Relaxed crystal structures

Ti2SnO6 (Pnnm), relaxed in r2SCAN:
{"group": "Pnnm", "cell": {"a": 13.977, "b": 4.656, "c": 3.033}, "sites": [["Sn", "2a", 0, 0, 0], ["Ti", "4g", 0.3302, 0.001, 0], ["O", "4g", 0.1058, 0.3143, 0], ["O", "4g", 0.431, 0.2967, 0], ["O", "4g", 0.2323, 0.6963, 0]]}
